Relaxed structures: amorphous Ga50Ge30W20 oxide

A learned potential made each cell by melting and quenching, and DFT then relaxed it at 0 K.

A cell of the glass, with its volume free (Ga16Ge10O65W7), relaxed in r2SCAN+rVV10:
98
Lattice="11.0359 0 0 0 11.0359 0 0 0 11.0359" pbc="T T T"
O 8.452 5.594 0.002
O 4.719 0.092 0.243
O 0.918 10.635 0.215
Ga 8.134 3.795 0.533
Ge 2.776 10.977 0.483
Ga 8.555 7.647 0.748
O 7.289 9.026 0.769
O 3.345 9.311 0.943
W 5.551 9.406 0.867
Ga 4.261 4.159 1.168
O 9.183 11.011 1.324
O 4.906 2.364 1.46
O 5.714 5.193 1.473
O 10.15 7.831 1.568
O 5.089 7.802 1.665
Ga 10.95 0.075 1.811
O 2.621 0.664 2.136
O 7.618 6.858 2.222
O 0.077 1.798 2.306
O 8.525 3.585 2.293
O 1.594 7.21 2.408
O 5.666 10.354 2.438
Ga 3.272 8.054 2.493
O 3.133 3.643 2.652
Ge 3.66 1.914 2.751
W 6.047 6.354 2.896
Ge 9.982 2.917 2.964
O 0.15 9.776 3.032
W 0.094 7.956 3.094
O 4.043 6.337 3.202
O 0.069 4.158 3.502
O 3.334 9.177 3.878
Ga 3.132 5.017 4.034
Ga 4.599 10.394 3.968
O 6.418 5.085 4.078
O 10.024 6.936 4.117
O 4.317 1.226 4.216
O 6.048 7.854 4.244
O 9.368 2.265 4.525
O 8.133 9.496 4.747
O 1.072 8.284 4.812
O 4.09 3.884 5.104
O 1.798 5.52 5.119
Ge 0.531 4.344 5.177
O 7.131 1.135 5.556
W 6.919 8.702 5.624
O 5.53 10.19 5.579
Ga 5.855 4.329 5.741
O 1.412 2.868 5.854
Ga 9.572 6.532 5.932
O 0.913 10.836 5.919
W 8.416 2.236 6.098
O 7.694 3.874 6.091
O 10.233 4.82 6.149
O 7.808 7.186 6.119
O 5.352 5.941 6.388
W 0.966 9.088 6.416
Ga 5.382 0.888 6.457
Ga 3.318 2.996 6.506
O 10.349 8.113 6.59
Ga 0.652 1.41 6.736
O 5.395 2.818 6.886
O 3.468 1.179 7.015
O 9.907 1.632 7
O 2.453 8.652 7.145
O 5.124 8.318 7.435
O 8.006 9.521 7.595
O 7.613 1.848 7.994
O 9.44 6.421 8.017
Ge 5.051 6.557 7.951
O 5.773 10.949 8.071
O 2.77 3.383 8.289
Ga 9.497 8.584 8.277
O 0.131 9.47 8.347
Ga 7.644 0.054 8.528
O 1.222 1.141 8.483
Ga 6.29 3.126 8.641
O 3.401 6.37 8.643
Ge 4.698 9.611 8.575
O 7.8 4.381 8.701
O 5.219 4.695 8.841
Ge 3.075 1.312 8.866
O 6.602 6.832 8.923
O 3.246 10.487 9.071
Ge 3.501 4.696 9.244
W 8.175 6.027 9.213
O 4.824 2.007 9.388
O 9.437 0.068 9.536
Ga 0.3 10.894 9.484
O 8.927 7.83 9.949
O 5.327 8.943 10.065
O 7.095 0.552 10.499
O 2.641 1.475 10.601
O 6.574 3.142 10.73
O 9.304 2.563 10.838
Ge 5.612 1.607 10.942
O 3.102 4.555 10.91
Ge 8.807 0.918 10.978

A cell of the glass, with its volume free (Ga18Ge10O68W7), relaxed in r2SCAN+rVV10:
103
Lattice="11.316 0 0 0 11.316 0 0 0 11.316" pbc="T T T"
Ga 6.942 5.053 0.191
O 9.014 2.645 0.269
O 5.171 5.559 0.29
O 2.918 6.982 0.462
O 1.385 0.538 0.559
O 3.31 2.789 1.097
W 4.654 1.74 1.153
O 8.004 0.724 1.323
O 9.975 7.401 1.293
O 7.951 4.63 1.618
O 5.108 8.162 1.573
O 6.028 2.71 1.777
Ga 7.916 2.667 1.794
Ga 0.218 0.246 1.886
Ga 3.122 7.531 2.216
O 10.374 10.182 2.192
O 4.355 0.272 2.258
O 7.553 9.21 2.496
O 2.626 9.257 2.468
Ga 8.658 10.708 2.479
O 10.497 1.677 2.68
O 1.143 7.117 2.836
W 10.706 7.285 2.937
W 6.249 8.036 2.901
Ge 3.06 10.76 3.092
O 7.148 6.508 3.228
O 1.574 0.404 3.253
O 10.091 5.68 3.418
O 4.215 6.642 3.407
O 8.352 3.07 3.541
Ga 8.247 4.973 3.48
O 8.429 0.43 4.028
W 9.754 1.815 4.333
O 10.097 8.274 4.331
O 5.526 8.791 4.362
O 3.069 4.364 4.677
O 3.269 10.98 4.849
Ge 4.033 5.839 4.978
O 5.861 0.121 5.147
Ga 1.46 0.651 5.133
O 10.9 0.683 5.121
O 10.473 3.342 5.076
O 8.486 4.951 5.436
O 5.594 5.353 5.528
Ga 7.536 0.269 5.864
Ge 1.915 3.888 5.886
O 0.638 5.164 5.924
O 8.005 9.805 5.925
O 1.714 2.201 6.011
O 7.52 7.385 5.956
Ga 9.188 8.34 5.998
Ga 6.421 8.815 6.017
O 8.585 1.772 6.077
Ge 10.188 4.852 6.065
O 3.176 6.818 6.139
Ge 4.523 11.005 6.13
O 1.248 10.383 6.157
Ga 7.074 5.624 6.545
O 9.948 6.609 6.736
O 4.864 9.327 6.909
O 3.731 0.612 7.299
O 10.347 9.069 7.394
O 6.862 3.723 7.454
O 2.48 4.355 7.543
Ga 8.392 2.724 7.601
Ga 2.188 6.279 7.589
O 1.05 7.842 7.62
O 6.816 0.341 7.707
O 9.858 3.982 7.704
W 0.815 9.847 7.753
Ge 10.777 7.26 8.173
O 7.465 6.104 8.322
O 7.286 8.861 8.556
O 2.43 9.724 8.586
O 0.412 5.728 8.67
Ga 4.072 8.826 8.687
O 0.286 11.269 8.689
O 4.504 2.747 8.751
Ge 5.821 3.89 8.892
O 4.961 5.395 8.944
O 3.089 7.147 9.005
Ge 6.717 10.487 8.971
Ga 4.207 0.858 9.076
O 8.774 1.755 9.092
Ga 2.61 3.246 9.075
Ge 10.823 4.315 9.263
Ge 6.866 7.33 9.367
O 4.968 10.407 9.367
O 2.517 1.459 9.541
O 0.557 2.956 9.539
O 10.102 7.796 9.671
O 5.223 7.759 9.88
Ga 0.847 1.031 10.218
O 6.84 3.678 10.294
O 2.784 4.676 10.285
O 7.585 10.94 10.41
W 3.856 6.109 10.47
O 9.864 4.928 10.555
W 8.772 1.059 10.769
O 5.053 1.185 10.831
O 10.361 0.343 10.874
O 7.637 6.78 10.918
Ga 9.531 6.674 10.964

A cell of the glass, with its volume free (Ga16Ge10O65W7), relaxed in r2SCAN+rVV10:
98
Lattice="11.2044 0 0 0 11.2044 0 0 0 11.2044" pbc="T T T"
O 6.871 1.172 0.087
Ge 1.107 5.087 0.102
O 9.405 10.955 0.085
W 2.753 9.255 0.431
Ga 6.856 2.93 0.525
O 5.369 3.909 0.588
Ga 3.658 3.464 0.729
O 7.834 8.751 1.352
O 1.216 6.13 1.487
O 2.053 3.474 1.615
O 9.988 7.197 1.97
O 0.964 0.845 2.117
O 2.746 9.332 2.136
O 10.676 9.669 2.162
O 7.521 2.921 2.254
W 9.101 8.645 2.63
Ge 1.892 2.221 2.812
Ge 0.022 6.167 2.756
O 10.37 4.676 2.911
W 10.681 0.166 3.003
O 9.569 1.539 3.128
O 3.592 1.914 3.084
O 3.732 5.481 3.372
O 8.921 10.332 3.565
W 7.451 2.495 3.978
O 8.448 7.893 4.087
O 0.8 2.62 4.157
O 0.511 6.964 4.19
O 7.176 0.783 4.417
O 5.84 3.092 4.432
Ga 10.49 3.723 4.424
O 0.1 11.089 4.604
Ga 4.113 2.238 4.846
O 8.737 3.35 4.928
W 3.726 5.586 5.087
O 4.577 7.527 5.075
Ga 8.232 10.68 5.289
O 3.106 3.785 5.431
O 2.537 1.287 5.507
O 0.247 4.308 5.942
Ga 0.462 6.204 5.895
O 9.724 6.371 5.905
O 5.262 5.188 5.974
O 2.341 6.307 6.005
O 9.675 9.366 5.981
Ga 1.488 2.815 6.062
O 7.023 7.055 6.09
O 7.087 9.463 6.085
O 9.291 0.668 6.307
O 4.872 1.219 6.259
W 8.677 7.748 6.283
W 5.484 8.391 6.342
O 1.589 9.907 6.429
Ga 10.968 10.794 6.489
O 4.384 9.797 6.574
Ga 3.151 11.169 6.595
O 0.461 1.281 7.035
O 7.271 2.396 7.13
O 0.346 7.376 7.53
Ge 5.664 1.944 7.637
Ge 8.775 1.69 7.666
Ga 5.292 5.421 7.8
O 5.249 7.495 7.845
Ge 1.294 8.88 7.818
O 1.828 3.075 8.133
O 4.853 3.426 8.14
O 8.83 7.722 8.067
O 9.854 2.88 8.295
O 2.76 0.421 8.433
O 6.959 5.184 8.384
O 11.168 9.96 8.411
Ge 1.251 1.443 8.604
O 3.596 5.551 8.551
O 8.55 0.435 8.843
O 2.631 8.491 8.806
O 5.62 0.739 8.891
Ga 3.262 3.752 9.119
Ga 10.483 7.115 9.131
O 9.552 5.526 9.412
Ga 2.752 6.805 9.598
Ga 4.072 0.663 9.834
Ge 7.809 5.478 9.803
Ga 9.893 3.702 9.886
O 0.374 1.05 10.013
O 0.903 6.336 9.951
O 7.157 9.698 10.135
Ga 10.86 10.511 10.239
Ge 7.893 0.093 10.429
O 3.436 2.298 10.404
O 9.86 8.365 10.409
O 8.098 3.896 10.658
O 2.77 4.762 10.758
O 7.342 6.849 10.757
Ge 8.135 8.415 10.779
O 1.095 9.621 11.042
O 11.188 3.793 11.097
O 3.902 10.553 11.066
O 3.342 7.589 11.188

A cell of the glass, with its volume free (Ga18Ge11O67W6), relaxed in r2SCAN+rVV10:
102
Lattice="11.1949 0 0 0 11.1949 0 0 0 11.1949" pbc="T T T"
O 1.103 3.722 0.037
O 0.556 0.498 0.225
O 1.565 6.647 0.351
Ga 7.468 1.614 0.619
Ge 1.567 4.992 1.132
O 6.661 5.64 1.057
O 9.89 7.436 1.096
Ga 1.711 10.463 1.142
O 4.566 0.562 1.392
O 7.618 9.117 1.377
O 3.134 4.718 1.742
W 6.767 7.392 1.671
O 7.943 0.508 2.047
O 7.185 2.795 1.969
O 1.374 8.856 2.012
O 0.198 5.154 2.275
O 5.218 7.786 2.28
Ga 8.738 10.131 2.417
O 2.304 0.367 2.488
Ga 7.1 4.521 2.458
Ga 9.79 6.426 2.618
O 8.911 4.83 2.762
O 10.464 10.366 2.873
O 7.879 7.108 3.045
O 4.219 2.631 3.147
W 3.961 0.888 3.153
O 9.977 2.127 3.271
Ga 8.17 1.845 3.415
Ga 10.416 3.83 3.35
Ga 3.826 4.643 3.404
Ge 0.375 9.136 3.383
O 5.717 4.85 3.665
O 5.409 11.112 3.707
O 10.369 7.788 3.893
O 3.441 6.43 4.007
O 8.037 9.569 4.105
O 7.644 3.248 4.695
O 10.77 4.813 4.834
O 3.189 0.818 4.895
O 2.693 3.985 4.864
O 1.273 9.318 4.851
Ge 9.108 8.487 5.03
Ga 6.529 10.438 5.041
O 7.715 0.885 5.096
Ge 4.463 7.164 5.128
O 5.608 8.501 5.183
Ga 6.297 4.436 5.418
O 8.332 7.181 5.847
O 4.932 3.173 5.969
O 5.617 6.078 6.074
O 9.98 9.547 6.173
O 0.473 0.522 6.295
Ge 0.138 4.896 6.431
Ge 0.763 10.022 6.405
O 5.257 11.076 6.394
Ge 3.542 0.23 6.521
W 7.95 2.299 6.454
W 3.236 3.418 6.479
O 1.281 6.191 6.616
Ga 6.739 7.753 6.567
O 3.592 7.494 6.712
O 7.313 9.642 6.751
O 9.674 2.376 6.871
O 1.089 3.447 6.94
O 7.274 3.894 6.987
O 2.53 10.128 7.026
O 3.059 1.764 7.35
Ga 0.199 1.861 7.442
O 9.943 5.158 7.444
Ge 1.949 7.56 7.425
O 3.466 4.779 7.601
O 0.638 8.665 7.598
O 7.207 1.264 7.7
Ga 8.955 9.578 7.848
Ga 6.267 10.851 7.998
Ga 4.364 6.359 8.202
O 6.041 7.431 8.271
O 8.954 7.899 8.584
O 10.129 10.866 8.611
Ge 9.465 6.243 8.705
O 4.653 11.074 8.877
O 2.799 7.313 9.014
O 7.623 10.233 9.147
O 0.294 1.71 9.27
O 8.046 5.425 9.372
O 5.084 5.576 9.729
Ge 6.619 6.359 9.664
O 10.795 6.181 9.835
W 10.213 0.336 10.301
O 3.156 1.364 10.516
Ga 2.395 8.282 10.542
O 0.617 8.837 10.495
O 6.116 1.323 10.631
Ga 1.529 2.101 10.619
W 4.638 0.209 10.729
O 9.013 1.619 10.691
Ga 7.382 9.452 10.742
O 7.008 7.609 10.846
O 5.594 9.876 11.027
Ge 11.119 7.349 11.092
O 3.031 9.9 11.124
O 9.426 10.193 11.148

A cell of the glass, with its volume free (Ga16Ge10O65W7), relaxed in r2SCAN+rVV10:
98
Lattice="11.5009 0 0 0 11.5009 0 0 0 11.5009" pbc="T T T"
O 9.904 8.862 0.127
Ge 0.622 0.579 0.158
Ge 1.411 4.882 0.216
O 4.285 1.858 0.297
O 1.238 6.632 0.332
O 3.17 8.274 0.278
O 3.966 10.775 0.34
O 6.627 3.666 0.482
O 8.65 0.847 0.645
O 1.045 10.477 0.593
O 7.191 6.523 0.994
Ge 6.393 8.012 1.236
Ga 5.209 3.099 1.318
O 11.228 1.174 1.576
O 7.357 9.379 1.625
Ga 4.074 0.566 1.709
Ga 2.16 7.686 1.734
O 1.219 4.114 1.768
Ge 10.375 8.672 1.814
O 2.353 0.607 2.348
Ga 9.52 0.611 2.32
O 0.561 8.622 2.273
O 3.982 4.074 2.365
O 5.362 1.733 2.529
O 5.153 7.843 2.479
Ga 1.5 10.372 2.47
O 9.819 10.198 2.586
O 9.562 7.409 2.682
O 2.269 6.244 2.878
O 5.043 10.766 2.914
O 2.821 9.115 2.994
Ga 0.791 1.527 3.131
W 2.482 4.474 3.218
Ga 8.068 9.802 3.223
O 7.912 0.139 3.414
Ge 4.517 9.161 3.474
O 10.208 1.816 3.621
Ga 6.155 0.603 3.687
O 1.592 2.961 3.916
O 0.588 11.257 3.916
Ga 8.727 7.003 4.232
O 7.772 5.464 4.411
O 7.779 8.607 4.581
O 3.081 4.87 4.908
O 4.891 8.993 5.138
Ge 9.553 1.804 5.237
O 7.877 2.282 5.232
O 5.486 0.944 5.318
Ga 0.041 10.999 5.648
O 5.783 3.863 5.849
O 9.758 6.91 5.823
O 9.969 0.332 6.046
Ge 7.014 5.298 5.967
Ga 6.465 8.629 6.024
O 10.345 3.162 6.075
Ge 6.397 2.131 6.18
Ga 3.945 4.111 6.267
O 11.231 9.307 6.296
O 3.394 2.39 6.487
O 1.491 0.134 6.611
O 6.472 6.83 6.552
W 10.733 7.768 7.071
O 7.033 9.932 7.141
O 7.9 4.392 7.195
O 0.656 6.862 7.263
Ge 9.5 3.773 7.442
W 2.25 1.461 7.564
O 4.168 5.264 7.637
O 6.484 1.598 7.811
O 0.993 2.508 8.072
Ga 6.732 11.306 8.242
O 10.338 5.049 8.336
O 9.725 8.008 8.642
O 2.996 0.727 9.043
O 9.472 2.798 8.958
O 3.701 3.245 9.08
W 3.816 5.081 9.418
O 2.496 6.286 9.411
O 3.303 9.048 9.378
O 8.104 0.416 9.482
O 5.513 10.706 9.538
O 0.527 8.512 9.715
W 9.923 4.592 10.124
O 8.169 5.055 10.051
O 5.309 5.681 10.185
Ga 2.077 7.838 10.35
Ge 10.505 7.939 10.269
O 10.751 0.551 10.406
Ga 3.156 2.085 10.418
W 9.171 1.4 10.516
O 0.209 4.273 10.604
W 4.487 9.654 10.57
O 10.224 6.3 10.825
O 1.498 1.924 11.107
O 3.003 4.397 11.124
O 5.754 8.455 11.118
O 9.476 3.133 11.284
Ga 6.81 5.277 11.256

A cell of the glass, with its volume free (Ga18Ge10O68W7), relaxed in r2SCAN+rVV10:
103
Lattice="11.6595 0 0 0 11.6595 0 0 0 11.6595" pbc="T T T"
O 11.453 5.645 0.026
Ga 4.772 7.786 0.214
Ge 3.365 0.205 0.426
Ge 8.407 0.53 0.395
O 8.412 10.486 0.579
Ga 10.567 2.884 0.724
O 10.551 7.902 0.765
O 9.996 1.165 0.892
O 7.083 1.494 0.946
O 8.689 5.858 0.927
O 6.383 7.574 1.028
O 2.344 4.785 1.068
Ga 6.823 5.719 1.112
Ga 3.843 3.555 1.152
Ga 9.833 9.574 1.262
O 3.624 1.625 1.473
W 10.366 6.033 1.546
O 5.207 4.859 1.58
O 3.601 7.731 1.7
O 3.162 10.695 1.683
O 10.528 4.227 1.966
Ga 2.393 6.38 2.067
O 0.637 6.583 2.486
O 8.452 8.706 2.481
Ga 3.758 9.322 2.624
O 10.629 10.441 2.745
Ga 7.037 1.744 2.753
O 5.566 9.312 2.997
O 7.578 3.474 3.073
O 6.707 6.239 3.066
W 6.915 8.096 3.05
O 3.886 3.38 3.154
O 8.446 0.634 3.261
Ge 3.973 1.622 3.256
O 9.962 6.558 3.263
Ga 4.952 4.987 3.428
O 5.558 1.056 3.587
O 3.265 5.835 3.672
W 10.087 0.164 3.775
O 11.215 1.499 3.785
O 2.614 0.933 4.045
O 2.724 9.083 4.145
Ga 11.527 6.785 4.195
Ge 7.622 4.016 4.729
O 7.174 8.055 4.849
O 11.523 8.593 4.753
O 5.886 4.524 4.948
O 1.452 3.302 4.998
Ga 2.196 5.006 5.013
O 0.89 11.198 4.971
W 1.325 9.512 5.19
O 8.591 5.336 5.295
W 1.479 1.565 5.501
O 0.881 6.122 5.48
O 9.815 11.302 5.472
O 8.005 2.61 5.73
Ga 7.758 6.767 6.044
O 3.573 4.863 6.221
O 0.059 1.26 6.635
O 2.711 1.528 6.669
O 1.719 9.366 6.897
O 5.71 2.957 6.959
W 5.166 4.656 6.992
O 6.317 6.08 6.991
Ga 10.18 0.39 7.154
O 8.893 7.612 7.221
Ge 7.52 2.383 7.428
O 6.913 0.765 7.798
O 9.349 1.92 7.912
O 9.274 10.738 8.149
O 3.945 10.479 8.455
O 7.396 3.638 8.643
O 2.787 7.519 8.595
Ga 2.559 9.326 8.592
O 4.63 4.847 8.681
Ge 7.804 11.351 8.856
W 9.346 7.41 8.98
O 9.3 5.661 9.344
O 11 7.955 9.446
O 11.306 0.669 9.531
O 6.645 10.255 9.521
Ga 9.896 1.803 9.683
O 1.229 9.848 9.752
O 1.868 5.068 9.891
Ge 4.944 10.461 9.873
O 8.193 8.123 10.02
Ga 8.228 4.355 10.073
Ge 2.612 6.664 10.064
O 8.393 0.746 10.24
Ga 5.031 4.631 10.438
Ge 0.552 11.264 10.57
O 9.53 3.239 10.78
O 4.301 9.127 10.797
O 4.196 6.318 10.875
O 4.715 0.159 10.982
O 6.77 4.98 11.009
Ga 0.195 8.442 11.041
O 4.128 3.252 11.068
O 1.843 0.504 11.303
Ge 1.145 4.537 11.394
O 1.739 7.496 11.355
O 0.545 2.935 11.546
O 11.298 10.175 11.65
